Relaxed surfaces of Rh3Bi14 (Fddd)

Miller indices refer to the conventional cell with roughly a = 6.9 Å, b = 17.8 Å, c = 32.1 Å. A slab's termination, or an adsorbate's site, needn't be the most stable one. Unless it was free, the lattice is the bulk crystal's, which may come from another functional.

A (111) slab (56 Bi and 12 Rh atoms), relaxed in RPBE with the first 31 atoms held:
68
Lattice="9.5347 0 0 1.3622 16.5349 0 0 0 27.9322" pbc="T T F"
Bi 3.494 8.682 11.309
Rh 2.384 3.965 11.515
Bi 3.629 12.186 11.741
Bi 4.705 5.627 11.837
Bi 8.632 10.419 11.842
Bi 6.78 13.922 11.792
Bi 10.158 13.897 11.828
Bi 9.597 5.619 11.876
Bi 3.732 15.694 12.16
Bi 7.137 0.195 12.373
Bi 0.651 1.968 12.736
Bi 4.028 1.977 12.779
Bi 7.035 3.582 13.375
Bi 1.273 8.216 13.568
Bi 5.67 10.023 13.766
Rh 4.086 7.594 13.966
Bi 2.503 5.166 14.166
Bi 6.9 6.972 14.364
Bi 1.138 11.606 14.557
Bi 4.144 13.212 15.153
Bi 7.522 13.221 15.196
Bi 10.57 14.993 15.559
Bi 5.803 16.029 15.773
Bi 1.392 1.266 16.14
Bi 7.55 1.292 16.104
Bi 9.075 4.769 16.09
Bi 3.467 9.561 16.095
Bi 8.111 9.569 16.056
Bi 4.543 3.002 16.191
Rh 5.789 11.223 16.417
Bi 4.678 6.507 16.623
Bi 8.519 11.223 7.268
Bi 9.357 8.192 8.016
Bi 6.842 14.543 8.623
Bi 3.798 12.977 8.691
Bi 10.218 14.528 8.662
Bi 3.733 16.293 9.018
Bi 7.143 0.812 9.234
Bi 1.257 10.852 9.435
Bi 6.332 10.853 9.363
Bi 0.698 2.636 9.581
Bi 4.059 2.584 9.598
Bi 2.351 6.179 9.605
Rh 8.517 12.546 9.89
Bi 7.178 4.04 10.186
Bi 7.393 7.812 10.269
Rh 9.522 -0.001 10.699
Rh 6.107 16.511 10.691
Rh 0.701 8.275 10.769
Rh 7.482 6.965 17.175
Rh 3.436 15.199 17.232
Rh 8.198 15.171 17.233
Bi 0.708 7.501 17.814
Bi 0.991 11.136 17.759
Rh 9.211 2.604 18.048
Bi 5.799 9.038 18.312
Bi 4.116 12.596 18.334
Bi 1.911 4.297 18.41
Bi 7.484 12.545 18.354
Bi 6.974 4.357 18.552
Bi 10.58 14.383 18.706
Bi 5.811 15.426 18.906
Bi 4.438 2.207 19.237
Bi 1.357 0.647 19.318
Bi 7.496 0.646 19.263
Bi 8.025 7.005 20.066
Rh 1.031 6.179 20.159
Bi 9.27 3.848 20.702

A (111) slab (56 Bi and 12 Rh atoms), relaxed in RPBE with the first 34 atoms held:
68
Lattice="9.5347 0 0 1.3622 16.5349 0 0 0 27.9322" pbc="T T F"
Bi 8.519 11.223 6.018
Bi 9.357 8.192 6.766
Bi 3.798 12.977 7.441
Bi 6.842 14.543 7.373
Bi 10.218 14.528 7.412
Bi 3.733 16.293 7.768
Bi 7.143 0.812 7.984
Bi 6.332 10.853 8.113
Bi 1.257 10.852 8.185
Bi 0.698 2.636 8.331
Bi 4.059 2.584 8.348
Bi 2.351 6.179 8.355
Rh 8.517 12.546 8.64
Bi 7.178 4.04 8.936
Bi 7.393 7.812 9.019
Rh 9.522 -0.001 9.449
Rh 6.107 16.511 9.441
Rh 0.701 8.275 9.519
Bi 3.494 8.682 10.059
Rh 2.384 3.965 10.265
Bi 3.629 12.186 10.491
Bi 6.78 13.922 10.542
Bi 4.705 5.627 10.587
Bi 9.597 5.619 10.626
Bi 8.632 10.419 10.592
Bi 10.158 13.897 10.578
Bi 3.732 15.694 10.91
Bi 7.137 0.195 11.123
Bi 0.651 1.968 11.486
Bi 4.028 1.977 11.529
Bi 7.035 3.582 12.125
Bi 1.273 8.216 12.318
Bi 5.67 10.023 12.516
Rh 4.086 7.594 12.716
Bi 2.416 5.233 12.899
Bi 6.889 6.988 13.13
Bi 10.496 11.812 13.725
Bi 3.991 13.275 14.028
Bi 7.433 13.279 14.045
Bi 10.468 15.105 14.364
Bi 5.709 16.094 14.583
Bi 3.443 9.55 14.836
Bi 7.942 9.596 14.87
Bi 7.418 1.364 15.044
Bi 9.097 4.881 15.023
Bi 1.298 1.364 15.059
Rh 5.687 11.271 15.195
Bi 4.352 2.797 15.352
Bi 4.61 6.52 15.382
Rh 7.377 7.003 15.99
Rh 8.091 15.239 16.069
Rh 3.332 15.27 16.069
Bi 10.148 7.548 16.687
Bi 10.448 11.164 16.765
Rh 9.117 2.675 16.973
Bi 5.653 9.066 17.105
Bi 4.005 12.627 17.149
Bi 7.39 12.581 17.164
Bi 1.822 4.357 17.393
Bi 6.86 4.397 17.38
Bi 10.476 14.424 17.517
Bi 5.706 15.454 17.739
Bi 1.259 0.673 18.198
Bi 7.404 0.676 18.161
Bi 4.341 2.157 18.351
Bi 7.871 7.061 18.889
Rh 0.881 6.269 19.068
Bi 9.114 3.938 19.601

A (111) slab (56 Bi and 12 Rh atoms), relaxed in RPBE with the first 35 atoms held:
68
Lattice="9.5347 0 0 1.3622 16.5349 0 0 0 27.9322" pbc="T T F"
Bi 9.27 3.848 5.98
Rh 1.031 6.179 6.524
Bi 8.025 7.005 6.617
Bi 1.357 0.647 7.364
Bi 7.496 0.646 7.419
Bi 4.438 2.207 7.445
Bi 5.811 15.426 7.776
Bi 10.58 14.383 7.976
Bi 6.974 4.357 8.13
Bi 1.911 4.297 8.272
Bi 7.484 12.545 8.328
Bi 4.116 12.596 8.348
Bi 5.799 9.038 8.37
Rh 9.211 2.604 8.634
Bi 0.708 7.501 8.868
Bi 0.991 11.136 8.923
Rh 8.198 15.171 9.449
Rh 7.482 6.965 9.507
Rh 3.436 15.199 9.45
Bi 4.678 6.507 10.059
Rh 5.789 11.223 10.265
Bi 1.392 1.266 10.542
Bi 4.543 3.002 10.491
Bi 7.55 1.292 10.578
Bi 9.075 4.769 10.592
Bi 3.467 9.561 10.587
Bi 8.111 9.569 10.626
Bi 5.803 16.029 10.91
Bi 10.57 14.993 11.123
Bi 4.144 13.212 11.529
Bi 7.522 13.221 11.486
Bi 1.138 11.606 12.125
Bi 6.9 6.972 12.318
Bi 2.503 5.166 12.516
Rh 4.086 7.594 12.716
Bi 5.767 9.956 12.894
Bi 1.273 8.175 13.059
Bi 7.233 3.411 13.754
Bi 0.776 1.923 14.066
Bi 4.195 1.94 14.057
Bi 7.279 0.118 14.387
Bi 3.872 15.657 14.607
Bi 4.71 5.645 14.854
Bi 9.763 5.616 14.902
Bi 8.661 10.421 14.907
Bi 10.355 13.854 15.047
Bi 6.928 13.856 15.054
Rh 2.492 3.943 15.23
Bi 3.546 8.693 15.344
Bi 3.905 12.372 15.394
Rh 0.776 8.292 15.904
Rh 1.488 16.494 16.098
Rh 6.246 16.467 16.098
Bi 7.433 7.837 16.392
Bi 7.281 4.058 16.78
Rh 8.64 12.503 16.942
Bi 2.478 6.221 17.127
Bi 0.813 2.62 17.191
Bi 4.192 2.58 17.177
Bi 1.367 10.81 17.318
Bi 7.274 0.794 17.537
Bi 6.444 10.83 17.477
Bi 3.87 16.286 17.773
Bi 6.968 14.529 18.195
Bi 10.342 14.513 18.171
Bi 3.904 13.036 18.385
Bi 9.416 8.138 18.651
Bi 8.691 11.149 19.53

A (111) slab with OH added as an adsorbate (56 Bi, 1 H, 1 O and 12 Rh atoms), relaxed in RPBE with the first 34 atoms held:
70
Lattice="9.5347 0 0 1.3622 16.5349 0 0 0 27.9322" pbc="T T F"
Bi 8.519 11.223 6.018
Bi 9.357 8.192 6.766
Bi 3.798 12.977 7.441
Bi 6.842 14.543 7.373
Bi 10.218 14.528 7.412
Bi 3.733 16.293 7.768
Bi 7.143 0.812 7.984
Bi 6.332 10.853 8.113
Bi 1.257 10.852 8.185
Bi 0.698 2.636 8.331
Bi 4.059 2.584 8.348
Bi 2.351 6.179 8.355
Rh 8.517 12.546 8.64
Bi 7.178 4.04 8.936
Bi 7.393 7.812 9.019
Rh 9.522 -0.001 9.449
Rh 6.107 16.511 9.441
Rh 0.701 8.275 9.519
Bi 3.494 8.682 10.059
Rh 2.384 3.965 10.265
Bi 3.629 12.186 10.491
Bi 6.78 13.922 10.542
Bi 4.705 5.627 10.587
Bi 9.597 5.619 10.626
Bi 8.632 10.419 10.592
Bi 10.158 13.897 10.578
Bi 3.732 15.694 10.91
Bi 7.137 0.195 11.123
Bi 0.651 1.968 11.486
Bi 4.028 1.977 11.529
Bi 7.035 3.582 12.125
Bi 1.273 8.216 12.318
Bi 5.67 10.023 12.516
Rh 4.086 7.594 12.716
Bi 2.407 5.239 12.887
Bi 6.897 7.009 13.129
Bi 10.466 11.806 13.778
Bi 3.961 13.277 14.052
Bi 7.397 13.281 14.072
Bi 10.431 15.092 14.402
Bi 5.667 16.092 14.628
Bi 3.427 9.547 14.825
Bi 7.913 9.601 14.905
Bi 9.064 4.825 15.005
Bi 1.244 1.351 15.079
Bi 7.378 1.353 15.082
Rh 5.659 11.262 15.208
Bi 4.278 2.81 15.353
Bi 4.609 6.521 15.372
Rh 7.408 6.996 16.035
Rh 8.05 15.244 16.106
Rh 3.295 15.273 16.102
Bi 0.683 7.438 16.458
Bi 10.435 11.16 16.794
Rh 9.078 2.7 17.003
Bi 5.607 9.038 17.114
Bi 3.981 12.618 17.161
Bi 7.349 12.577 17.185
Bi 6.802 4.364 17.342
Bi 1.804 4.35 17.414
Bi 10.439 14.407 17.533
Bi 5.671 15.456 17.776
Bi 1.223 0.682 18.209
Bi 7.371 0.672 18.187
Bi 4.294 2.163 18.355
Bi 7.917 7.003 18.866
Rh 1.045 6.545 18.99
O 2.456 7.956 19.169
Bi 9.071 4.135 19.585
H 2.304 8.399 20.024

A (111) slab with OH added as an adsorbate (56 Bi, 1 H, 1 O and 12 Rh atoms), relaxed in RPBE with the first 35 atoms held:
70
Lattice="9.5347 0 0 1.3622 16.5349 0 0 0 27.9322" pbc="T T F"
Bi 9.27 3.848 5.98
Rh 1.031 6.179 6.524
Bi 8.025 7.005 6.617
Bi 1.357 0.647 7.364
Bi 7.496 0.646 7.419
Bi 4.438 2.207 7.445
Bi 5.811 15.426 7.776
Bi 10.58 14.383 7.976
Bi 6.974 4.357 8.13
Bi 1.911 4.297 8.272
Bi 7.484 12.545 8.328
Bi 4.116 12.596 8.348
Bi 5.799 9.038 8.37
Rh 9.211 2.604 8.634
Bi 0.708 7.501 8.868
Bi 0.991 11.136 8.923
Rh 8.198 15.171 9.449
Rh 7.482 6.965 9.507
Rh 3.436 15.199 9.45
Bi 4.678 6.507 10.059
Rh 5.789 11.223 10.265
Bi 1.392 1.266 10.542
Bi 4.543 3.002 10.491
Bi 7.55 1.292 10.578
Bi 9.075 4.769 10.592
Bi 3.467 9.561 10.587
Bi 8.111 9.569 10.626
Bi 5.803 16.029 10.91
Bi 10.57 14.993 11.123
Bi 4.144 13.212 11.529
Bi 7.522 13.221 11.486
Bi 1.138 11.606 12.125
Bi 6.9 6.972 12.318
Bi 2.503 5.166 12.516
Rh 4.086 7.594 12.716
Bi 5.771 9.95 12.897
Bi 1.279 8.18 13.122
Bi 7.231 3.411 13.761
Bi 0.764 1.93 14.082
Bi 4.189 1.96 14.072
Bi 7.278 0.113 14.394
Bi 3.876 15.645 14.622
Bi 9.767 5.616 14.892
Bi 4.697 5.688 14.866
Bi 8.708 10.415 14.968
Bi 10.368 13.84 15.048
Bi 6.918 13.846 15.07
Rh 2.48 3.962 15.257
Bi 3.565 8.668 15.37
Bi 3.912 12.365 15.372
Rh 0.783 8.233 16.026
Rh 1.496 16.478 16.088
Rh 6.243 16.474 16.091
Bi 7.392 7.84 16.328
Bi 7.276 4.046 16.781
Rh 8.663 12.52 16.945
Bi 0.789 2.614 17.199
Bi 4.197 2.588 17.171
Bi 2.426 6.168 17.221
Bi 1.34 10.757 17.433
Bi 7.276 0.788 17.519
Bi 6.541 10.778 17.602
Bi 3.871 16.284 17.769
Bi 6.967 14.516 18.192
Bi 10.36 14.504 18.177
Bi 3.917 13.008 18.351
Bi 9.281 7.982 18.684
O 0.5 5.678 18.836
Bi 8.759 11.324 19.599
H 0.82 5.497 19.738

A (111) slab with O2H added as an adsorbate (56 Bi, 1 H, 2 O and 12 Rh atoms), relaxed in RPBE with the first 34 atoms held:
71
Lattice="9.5347 0 0 1.3622 16.5349 0 0 0 27.9322" pbc="T T F"
Bi 8.519 11.223 6.018
Bi 9.357 8.192 6.766
Bi 3.798 12.977 7.441
Bi 6.842 14.543 7.373
Bi 10.218 14.528 7.412
Bi 3.733 16.293 7.768
Bi 7.143 0.812 7.984
Bi 6.332 10.853 8.113
Bi 1.257 10.852 8.185
Bi 0.698 2.636 8.331
Bi 4.059 2.584 8.348
Bi 2.351 6.179 8.355
Rh 8.517 12.546 8.64
Bi 7.178 4.04 8.936
Bi 7.393 7.812 9.019
Rh 9.522 -0.001 9.449
Rh 6.107 16.511 9.441
Rh 0.701 8.275 9.519
Bi 3.494 8.682 10.059
Rh 2.384 3.965 10.265
Bi 3.629 12.186 10.491
Bi 6.78 13.922 10.542
Bi 4.705 5.627 10.587
Bi 9.597 5.619 10.626
Bi 8.632 10.419 10.592
Bi 10.158 13.897 10.578
Bi 3.732 15.694 10.91
Bi 7.137 0.195 11.123
Bi 0.651 1.968 11.486
Bi 4.028 1.977 11.529
Bi 7.035 3.582 12.125
Bi 1.273 8.216 12.318
Bi 5.67 10.023 12.516
Rh 4.086 7.594 12.716
Bi 2.409 5.24 12.885
Bi 6.896 7.006 13.13
Bi 10.467 11.81 13.788
Bi 3.96 13.278 14.055
Bi 7.399 13.28 14.074
Bi 10.428 15.099 14.404
Bi 5.663 16.094 14.628
Bi 3.423 9.557 14.821
Bi 7.923 9.599 14.89
Bi 9.081 4.843 15.02
Bi 1.237 1.357 15.091
Bi 7.368 1.366 15.082
Rh 5.662 11.263 15.207
Bi 4.28 2.805 15.351
Bi 4.598 6.529 15.375
Rh 7.396 6.994 16.035
Rh 3.29 15.274 16.102
Rh 8.047 15.25 16.103
Bi 0.662 7.448 16.53
Bi 10.431 11.172 16.806
Rh 9.065 2.709 17.012
Bi 5.618 9.057 17.105
Bi 3.976 12.622 17.161
Bi 7.345 12.587 17.187
Bi 6.783 4.357 17.316
Bi 1.763 4.399 17.463
Bi 10.435 14.418 17.535
Bi 5.665 15.462 17.774
Bi 1.211 0.693 18.216
Bi 7.356 0.679 18.19
Bi 4.278 2.167 18.349
Bi 7.827 6.994 18.871
Rh 0.955 6.567 19.096
Bi 9.021 4.102 19.603
O 1.788 8.252 19.67
H 3.497 7.612 20.277
O 2.626 7.638 20.724

A (111) slab with O2H added as an adsorbate (56 Bi, 1 H, 2 O and 12 Rh atoms), relaxed in RPBE with the first 35 atoms held:
71
Lattice="9.5347 0 0 1.3622 16.5349 0 0 0 27.9322" pbc="T T F"
Bi 9.27 3.848 5.98
Rh 1.031 6.179 6.524
Bi 8.025 7.005 6.617
Bi 1.357 0.647 7.364
Bi 7.496 0.646 7.419
Bi 4.438 2.207 7.445
Bi 5.811 15.426 7.776
Bi 10.58 14.383 7.976
Bi 6.974 4.357 8.13
Bi 1.911 4.297 8.272
Bi 7.484 12.545 8.328
Bi 4.116 12.596 8.348
Bi 5.799 9.038 8.37
Rh 9.211 2.604 8.634
Bi 0.708 7.501 8.868
Bi 0.991 11.136 8.923
Rh 8.198 15.171 9.449
Rh 7.482 6.965 9.507
Rh 3.436 15.199 9.45
Bi 4.678 6.507 10.059
Rh 5.789 11.223 10.265
Bi 1.392 1.266 10.542
Bi 4.543 3.002 10.491
Bi 7.55 1.292 10.578
Bi 9.075 4.769 10.592
Bi 3.467 9.561 10.587
Bi 8.111 9.569 10.626
Bi 5.803 16.029 10.91
Bi 10.57 14.993 11.123
Bi 4.144 13.212 11.529
Bi 7.522 13.221 11.486
Bi 1.138 11.606 12.125
Bi 6.9 6.972 12.318
Bi 2.503 5.166 12.516
Rh 4.086 7.594 12.716
Bi 5.778 9.954 12.89
Bi 1.265 8.177 13.059
Bi 7.236 3.446 13.74
Bi 0.775 1.96 14.086
Bi 4.211 1.973 14.063
Bi 7.286 0.141 14.4
Bi 3.881 15.681 14.623
Bi 9.77 5.624 14.894
Bi 4.723 5.675 14.851
Bi 8.709 10.465 14.942
Bi 6.923 13.876 15.056
Bi 10.372 13.879 15.05
Rh 2.503 3.974 15.238
Bi 3.515 8.718 15.34
Bi 3.905 12.4 15.38
Rh 0.749 8.255 15.941
Rh 1.501 16.52 16.093
Rh 6.256 16.501 16.092
Bi 7.379 7.917 16.302
Bi 7.327 4.127 16.808
Rh 8.657 12.554 16.934
Bi 2.508 6.249 17.134
Bi 0.818 2.646 17.203
Bi 4.208 2.606 17.172
Bi 1.322 10.754 17.403
Bi 7.285 0.829 17.524
Bi 6.508 10.851 17.575
Bi 3.882 16.307 17.772
Bi 6.975 14.549 18.194
Bi 10.348 14.529 18.18
Bi 3.897 13.035 18.361
Bi 9.262 7.89 18.66
O 8.613 5.652 18.954
Bi 8.752 11.302 19.568
O 9.558 5.035 19.925
H 8.962 4.91 20.687

A (111) slab with C added as an adsorbate (56 Bi, 1 C and 12 Rh atoms), relaxed in RPBE with the first 52 atoms held:
69
Lattice="9.5347 0 0 1.3622 16.5349 0 0 0 27.9322" pbc="T T F"
Bi 8.516 11.243 6.009
Bi 9.317 8.201 6.733
Bi 3.802 12.982 7.444
Bi 10.224 14.531 7.414
Bi 6.848 14.553 7.377
Bi 3.746 16.299 7.773
Bi 7.156 0.819 7.982
Bi 6.333 10.859 8.108
Bi 1.25 10.849 8.172
Bi 0.705 2.637 8.329
Bi 4.066 2.594 8.348
Bi 2.35 6.179 8.348
Rh 8.517 12.549 8.641
Bi 7.181 4.043 8.938
Bi 7.377 7.816 9.011
Rh 0 0 9.448
Rh 4.767 0 9.448
Rh 0.681 8.267 9.448
Bi 3.494 8.682 10.059
Rh 2.384 3.965 10.265
Bi 3.629 12.186 10.491
Bi 6.78 13.922 10.542
Bi 4.705 5.627 10.587
Bi 9.597 5.619 10.626
Bi 8.632 10.419 10.592
Bi 10.158 13.897 10.578
Bi 3.732 15.694 10.91
Bi 7.137 0.195 11.123
Bi 0.651 1.968 11.486
Bi 4.028 1.977 11.529
Bi 7.035 3.582 12.125
Bi 1.273 8.216 12.318
Bi 5.67 10.023 12.516
Rh 4.086 7.594 12.716
Bi 2.503 5.166 12.916
Bi 6.9 6.972 13.114
Bi 1.138 11.606 13.307
Bi 4.144 13.212 13.903
Bi 7.522 13.221 13.946
Bi 10.57 14.993 14.309
Bi 5.803 16.029 14.523
Bi 9.075 4.769 14.84
Bi 3.467 9.561 14.845
Bi 8.111 9.569 14.806
Bi 1.392 1.266 14.89
Bi 7.55 1.292 14.854
Bi 4.543 3.002 14.941
Rh 5.789 11.223 15.167
Bi 4.678 6.507 15.373
Rh 7.491 6.921 15.984
Rh 3.405 15.188 15.984
Rh 8.173 15.188 15.984
Bi 0.743 7.445 16.424
Bi 0.99 11.157 16.499
Rh 9.199 2.633 16.817
Bi 1.934 4.284 17.125
Bi 5.792 9.04 17.07
Bi 4.098 12.584 17.074
Bi 7.467 12.56 17.105
Bi 6.924 4.338 17.302
Bi 10.557 14.365 17.441
Bi 5.787 15.431 17.65
Bi 7.482 0.638 18.005
Bi 4.413 2.181 17.979
Bi 1.335 0.642 18.06
Rh 0.997 6.252 18.942
Bi 7.851 6.98 18.861
Bi 9.154 3.857 19.486
C 2.021 6.879 20.082

A (111) slab with C added as an adsorbate (56 Bi, 1 C and 12 Rh atoms), relaxed in RPBE with the first 52 atoms held:
69
Lattice="9.5347 0 0 1.3622 16.5349 0 0 0 27.9322" pbc="T T F"
Bi 8.516 11.243 6.009
Bi 9.317 8.201 6.733
Bi 3.802 12.982 7.444
Bi 10.224 14.531 7.414
Bi 6.848 14.553 7.377
Bi 3.746 16.299 7.773
Bi 7.156 0.819 7.982
Bi 6.333 10.859 8.108
Bi 1.25 10.849 8.172
Bi 0.705 2.637 8.329
Bi 4.066 2.594 8.348
Bi 2.35 6.179 8.348
Rh 8.517 12.549 8.641
Bi 7.181 4.043 8.938
Bi 7.377 7.816 9.011
Rh 0 0 9.448
Rh 4.767 0 9.448
Rh 0.681 8.267 9.448
Bi 3.494 8.682 10.059
Rh 2.384 3.965 10.265
Bi 3.629 12.186 10.491
Bi 6.78 13.922 10.542
Bi 4.705 5.627 10.587
Bi 9.597 5.619 10.626
Bi 8.632 10.419 10.592
Bi 10.158 13.897 10.578
Bi 3.732 15.694 10.91
Bi 7.137 0.195 11.123
Bi 0.651 1.968 11.486
Bi 4.028 1.977 11.529
Bi 7.035 3.582 12.125
Bi 1.273 8.216 12.318
Bi 5.67 10.023 12.516
Rh 4.086 7.594 12.716
Bi 2.503 5.166 12.916
Bi 6.9 6.972 13.114
Bi 1.138 11.606 13.307
Bi 4.144 13.212 13.903
Bi 7.522 13.221 13.946
Bi 10.57 14.993 14.309
Bi 5.803 16.029 14.523
Bi 9.075 4.769 14.84
Bi 3.467 9.561 14.845
Bi 8.111 9.569 14.806
Bi 1.392 1.266 14.89
Bi 7.55 1.292 14.854
Bi 4.543 3.002 14.941
Rh 5.789 11.223 15.167
Bi 4.678 6.507 15.373
Rh 7.491 6.921 15.984
Rh 3.405 15.188 15.984
Rh 8.173 15.188 15.984
Bi 0.815 7.386 16.117
Rh 9.219 2.629 16.829
Bi 5.801 9.039 17.064
Bi 4.169 12.595 17.119
Bi 7.427 12.568 17.133
Bi 1.927 4.358 17.228
Bi 6.961 4.316 17.283
Bi 10.553 14.441 17.49
Bi 5.795 15.435 17.658
Bi 1.109 10.471 17.774
Bi 7.506 0.641 18.022
Bi 4.408 2.253 17.978
Bi 1.329 0.632 18.065
Rh 1.108 6.708 18.742
C 1.346 8.503 18.675
Bi 7.969 7.006 18.81
Bi 9.304 4.126 19.463

A (111) slab with C added as an adsorbate (56 Bi, 1 C and 12 Rh atoms), relaxed in RPBE with the first 52 atoms held:
69
Lattice="9.5347 0 0 1.3622 16.5349 0 0 0 27.9322" pbc="T T F"
Bi 8.516 11.243 6.009
Bi 9.317 8.201 6.733
Bi 3.802 12.982 7.444
Bi 10.224 14.531 7.414
Bi 6.848 14.553 7.377
Bi 3.746 16.299 7.773
Bi 7.156 0.819 7.982
Bi 6.333 10.859 8.108
Bi 1.25 10.849 8.172
Bi 0.705 2.637 8.329
Bi 4.066 2.594 8.348
Bi 2.35 6.179 8.348
Rh 8.517 12.549 8.641
Bi 7.181 4.043 8.938
Bi 7.377 7.816 9.011
Rh 0 0 9.448
Rh 4.767 0 9.448
Rh 0.681 8.267 9.448
Bi 3.494 8.682 10.059
Rh 2.384 3.965 10.265
Bi 3.629 12.186 10.491
Bi 6.78 13.922 10.542
Bi 4.705 5.627 10.587
Bi 9.597 5.619 10.626
Bi 8.632 10.419 10.592
Bi 10.158 13.897 10.578
Bi 3.732 15.694 10.91
Bi 7.137 0.195 11.123
Bi 0.651 1.968 11.486
Bi 4.028 1.977 11.529
Bi 7.035 3.582 12.125
Bi 1.273 8.216 12.318
Bi 5.67 10.023 12.516
Rh 4.086 7.594 12.716
Bi 2.503 5.166 12.916
Bi 6.9 6.972 13.114
Bi 1.138 11.606 13.307
Bi 4.144 13.212 13.903
Bi 7.522 13.221 13.946
Bi 10.57 14.993 14.309
Bi 5.803 16.029 14.523
Bi 9.075 4.769 14.84
Bi 3.467 9.561 14.845
Bi 8.111 9.569 14.806
Bi 1.392 1.266 14.89
Bi 7.55 1.292 14.854
Bi 4.543 3.002 14.941
Rh 5.789 11.223 15.167
Bi 4.678 6.507 15.373
Rh 7.491 6.921 15.984
Rh 3.405 15.188 15.984
Rh 8.173 15.188 15.984
Bi 1.031 7.469 16.373
Bi 0.981 11.158 16.508
Rh 9.218 2.631 16.832
Bi 5.811 9.044 17.061
Bi 7.471 12.526 17.098
Bi 4.089 12.57 17.067
Bi 6.785 4.047 17.284
Bi 10.549 14.316 17.421
Bi 2.018 4.176 17.451
Bi 5.791 15.351 17.644
Rh 9.064 5.454 17.722
C 8.094 7.166 17.772
Bi 7.494 0.613 18.043
Bi 1.322 0.567 18.074
Bi 4.38 2.005 18.062
Bi 9.591 7.702 19.33
Bi 9.41 3.487 19.581

A (111) slab (56 Bi and 12 Rh atoms), relaxed in RPBE with the first 52 atoms held:
68
Lattice="9.5347 0 0 1.3622 16.5349 0 0 0 27.9322" pbc="T T F"
Bi 8.516 11.243 6.009
Bi 9.317 8.201 6.733
Bi 3.802 12.982 7.444
Bi 10.224 14.531 7.414
Bi 6.848 14.553 7.377
Bi 3.746 16.299 7.773
Bi 7.156 0.819 7.982
Bi 6.333 10.859 8.108
Bi 1.25 10.849 8.172
Bi 0.705 2.637 8.329
Bi 4.066 2.594 8.348
Bi 2.35 6.179 8.348
Rh 8.517 12.549 8.641
Bi 7.181 4.043 8.938
Bi 7.377 7.816 9.011
Rh 0 0 9.448
Rh 4.767 0 9.448
Rh 0.681 8.267 9.448
Bi 3.494 8.682 10.059
Rh 2.384 3.965 10.265
Bi 3.629 12.186 10.491
Bi 6.78 13.922 10.542
Bi 4.705 5.627 10.587
Bi 9.597 5.619 10.626
Bi 8.632 10.419 10.592
Bi 10.158 13.897 10.578
Bi 3.732 15.694 10.91
Bi 7.137 0.195 11.123
Bi 0.651 1.968 11.486
Bi 4.028 1.977 11.529
Bi 7.035 3.582 12.125
Bi 1.273 8.216 12.318
Bi 5.67 10.023 12.516
Rh 4.086 7.594 12.716
Bi 2.503 5.166 12.916
Bi 6.9 6.972 13.114
Bi 1.138 11.606 13.307
Bi 4.144 13.212 13.903
Bi 7.522 13.221 13.946
Bi 10.57 14.993 14.309
Bi 5.803 16.029 14.523
Bi 9.075 4.769 14.84
Bi 3.467 9.561 14.845
Bi 8.111 9.569 14.806
Bi 1.392 1.266 14.89
Bi 7.55 1.292 14.854
Bi 4.543 3.002 14.941
Rh 5.789 11.223 15.167
Bi 4.678 6.507 15.373
Rh 7.491 6.921 15.984
Rh 3.405 15.188 15.984
Rh 8.173 15.188 15.984
Bi 0.982 11.147 16.512
Bi 0.711 7.485 16.574
Rh 9.21 2.607 16.797
Bi 1.913 4.305 17.149
Bi 5.809 9.03 17.065
Bi 4.105 12.591 17.074
Bi 7.474 12.555 17.104
Bi 6.982 4.361 17.333
Bi 10.555 14.373 17.445
Bi 5.791 15.434 17.652
Bi 7.489 0.656 18.011
Bi 4.434 2.202 17.975
Bi 1.347 0.64 18.059
Bi 8.046 7.004 18.848
Rh 1.05 6.178 18.923
Bi 9.294 3.838 19.455
